Relaxed structures: P63/m Si3N4(0001) on Fm-3m K2O(111)

1 cell of Si3N4(0001) on 3 of K2O(111), with [2-1-10] along [1-21]; the film is strained by +2.1% and +2.1% in the plane and −0.7% along its normal. The learned potential PET-MAD placed the film on the substrate, for up to three pairs of terminations. DFT then relaxed up to 6 Å on each side of the interface, with the rest of the substrate held and the rest of the film rigid, and the same atoms of each slab alone.

The interface (30 K, 52 N, 15 O and 39 Si atoms), relaxed in r2SCAN+rVV10:
136
Lattice="0 7.7545 0 -6.7156 -3.8772 0 0 0 48" pbc="T T F"
K -6.714 1.284 6.543
K -2.237 1.284 6.543
K -4.475 5.161 6.543
O -4.477 2.579 7.59
O 0 2.579 7.59
O -2.238 6.456 7.59
K -4.474 -0.004 8.497
K -6.713 3.873 8.497
K -2.235 3.873 8.497
K -4.479 2.581 10.322
K -0.002 2.581 10.322
K -2.241 6.459 10.322
O -4.474 -0.002 11.236
O -6.713 3.875 11.236
O -2.236 3.875 11.236
K -4.477 -2.585 12.132
K -2.239 1.292 12.132
K 0 5.17 12.132
K -4.477 0 13.959
K 0 0 13.959
K -2.239 3.877 13.959
O -4.477 -2.585 14.873
O -2.239 1.292 14.873
O 0 5.17 14.873
K -2.239 -1.292 15.787
K -4.477 2.585 15.787
K 0 2.585 15.787
K -4.477 -2.585 17.615
K -2.239 1.292 17.615
K 0 5.17 17.615
O -6.697 -1.301 18.612
O -2.255 -1.302 18.611
O -4.477 2.606 18.612
K -6.693 -3.857 19.468
K -4.47 -0.026 19.466
K -2.264 3.887 19.467
K -4.474 -2.582 21.315
K -4.647 2.076 21.566
K -0.352 2.994 21.566
K -1.712 6.577 21.567
O -4.804 -0.29 22.44
O -6.292 3.74 22.44
O -2.322 4.317 22.44
K -2.235 1.3 22.896
N -4.473 -2.58 23.861
Si -5.151 -1.006 23.939
Si -5.497 3.8 23.939
Si -2.77 4.975 23.94
N -2.149 -1.194 24.034
N -4.435 2.469 24.033
N -0.118 2.617 24.034
K -6.712 1.297 24.085
Si -1.601 -0.345 25.383
N -4.696 -0.064 25.37
N -2.235 1.298 25.373
Si -3.974 1.571 25.383
Si -1.127 2.667 25.383
N -6.54 3.723 25.37
N -2.182 4.11 25.371
N -4.473 -2.579 26.778
Si -5.165 -0.956 26.814
Si -5.532 3.763 26.814
Si -2.72 4.963 26.814
N -4.499 2.34 26.862
N -0.199 2.738 26.862
N -2.004 6.569 26.863
Si -1.532 -0.315 28.28
N -4.691 -0.113 28.273
N -2.234 1.298 28.271
Si -3.982 1.496 28.28
Si -1.188 2.712 28.28
N -6.499 3.753 28.273
N -2.227 4.13 28.273
N -4.471 -2.579 29.715
Si -5.168 -0.966 29.716
N -4.492 2.341 29.717
N -0.203 2.733 29.718
Si -5.521 3.767 29.716
Si -2.726 4.97 29.716
N -2.007 6.575 29.717
Si -1.538 -0.316 31.159
N -4.701 -0.103 31.158
N -2.235 1.297 31.16
Si -3.98 1.502 31.159
Si -1.185 2.708 31.159
N -6.503 3.74 31.158
N -2.212 4.134 31.158
N -4.471 -2.579 32.599
Si -5.168 -0.966 32.6
N -4.492 2.341 32.601
N -0.203 2.733 32.601
Si -5.521 3.767 32.6
Si -2.726 4.97 32.6
N -2.007 6.575 32.601
Si -1.538 -0.316 34.043
N -4.701 -0.103 34.042
N -2.235 1.297 34.043
Si -3.98 1.502 34.043
Si -1.185 2.708 34.043
N -6.503 3.74 34.042
N -2.212 4.134 34.042
N -4.471 -2.579 35.483
Si -5.168 -0.966 35.484
N -4.492 2.341 35.484
N -0.203 2.733 35.485
Si -5.521 3.767 35.484
Si -2.726 4.97 35.484
N -2.007 6.575 35.484
Si -1.535 -0.31 36.928
N -4.693 -0.113 36.916
N -2.234 1.297 36.926
Si -3.975 1.497 36.928
Si -1.192 2.706 36.929
N -6.498 3.75 36.916
N -2.227 4.132 36.916
Si -5.206 -0.961 38.33
Si -5.508 3.732 38.331
Si -2.706 5.001 38.33
N -4.474 -2.579 38.4
N -4.502 2.296 38.375
N -0.237 2.766 38.375
N -1.963 6.589 38.375
N -4.652 -0.163 39.798
N -2.234 1.297 39.849
N -6.478 3.815 39.798
N -2.292 4.122 39.798
Si -1.527 -0.298 39.894
Si -3.969 1.482 39.893
Si -1.207 2.709 39.893
Si -5.369 -1.141 40.994
Si -5.271 3.682 40.994
Si -2.778 5.23 40.998
N -2.02 -1.141 41.261
N -4.453 2.333 41.258
N -0.231 2.706 41.26
N -4.473 -2.578 41.441

The strained slab of P63/m Si3N4(0001) alone (52 N and 39 Si atoms), relaxed in r2SCAN+rVV10:
91
Lattice="0 7.7545 0 -6.7156 -3.8772 0 0 0 30.72" pbc="T T F"
N -4.469 -2.578 6.492
N -2.021 -1.149 6.698
N -4.456 2.341 6.698
N -0.216 2.705 6.699
Si -5.349 -1.132 6.938
Si -5.282 3.691 6.938
Si -2.777 5.215 6.937
Si -1.524 -0.3 8.064
N -2.231 1.299 8.101
Si -3.97 1.486 8.064
Si -1.199 2.711 8.064
N -4.656 -0.156 8.154
N -6.474 3.804 8.154
N -2.278 4.127 8.153
N -4.469 -2.579 9.558
Si -5.2 -0.963 9.62
N -4.498 2.299 9.581
N -0.231 2.761 9.581
Si -5.503 3.736 9.62
Si -2.705 5.001 9.62
N -1.964 6.59 9.581
Si -1.533 -0.31 11.026
N -4.692 -0.111 11.04
N -2.231 1.298 11.035
Si -3.973 1.499 11.027
Si -1.187 2.707 11.027
N -6.495 3.75 11.04
N -2.221 4.135 11.04
N -4.468 -2.578 12.476
Si -5.165 -0.965 12.476
N -4.489 2.341 12.477
N -0.2 2.734 12.478
Si -5.518 3.768 12.476
Si -2.723 4.971 12.476
N -2.004 6.576 12.477
Si -1.535 -0.316 13.919
N -4.698 -0.102 13.918
N -2.232 1.298 13.92
Si -3.977 1.503 13.919
Si -1.182 2.708 13.92
N -6.5 3.741 13.918
N -2.209 4.135 13.918
N -4.468 -2.578 15.359
Si -5.165 -0.965 15.36
N -4.489 2.341 15.361
N -0.2 2.734 15.362
Si -5.518 3.768 15.36
Si -2.723 4.971 15.36
N -2.004 6.576 15.361
Si -1.535 -0.316 16.803
N -4.698 -0.102 16.802
N -2.232 1.298 16.804
Si -3.977 1.503 16.803
Si -1.182 2.708 16.803
N -6.5 3.741 16.802
N -2.209 4.135 16.802
N -4.468 -2.578 18.243
Si -5.165 -0.965 18.244
N -4.489 2.341 18.245
N -0.2 2.734 18.245
Si -5.518 3.768 18.244
Si -2.723 4.971 18.244
N -2.004 6.576 18.245
Si -1.532 -0.309 19.689
N -4.69 -0.112 19.676
N -2.231 1.298 19.687
Si -3.972 1.498 19.689
Si -1.189 2.707 19.689
N -6.495 3.751 19.677
N -2.224 4.133 19.677
Si -5.203 -0.96 21.09
N -4.499 2.297 21.135
N -0.234 2.767 21.135
Si -5.505 3.733 21.092
Si -2.703 5.002 21.09
N -1.96 6.589 21.135
N -4.471 -2.578 21.16
N -4.649 -0.162 22.558
N -2.231 1.298 22.61
N -6.475 3.816 22.559
N -2.289 4.123 22.558
Si -1.524 -0.297 22.654
Si -3.966 1.483 22.654
Si -1.204 2.71 22.653
Si -5.366 -1.141 23.754
Si -5.268 3.683 23.754
Si -2.775 5.231 23.758
N -2.017 -1.14 24.021
N -4.45 2.334 24.018
N -0.228 2.707 24.021
N -4.47 -2.578 24.201
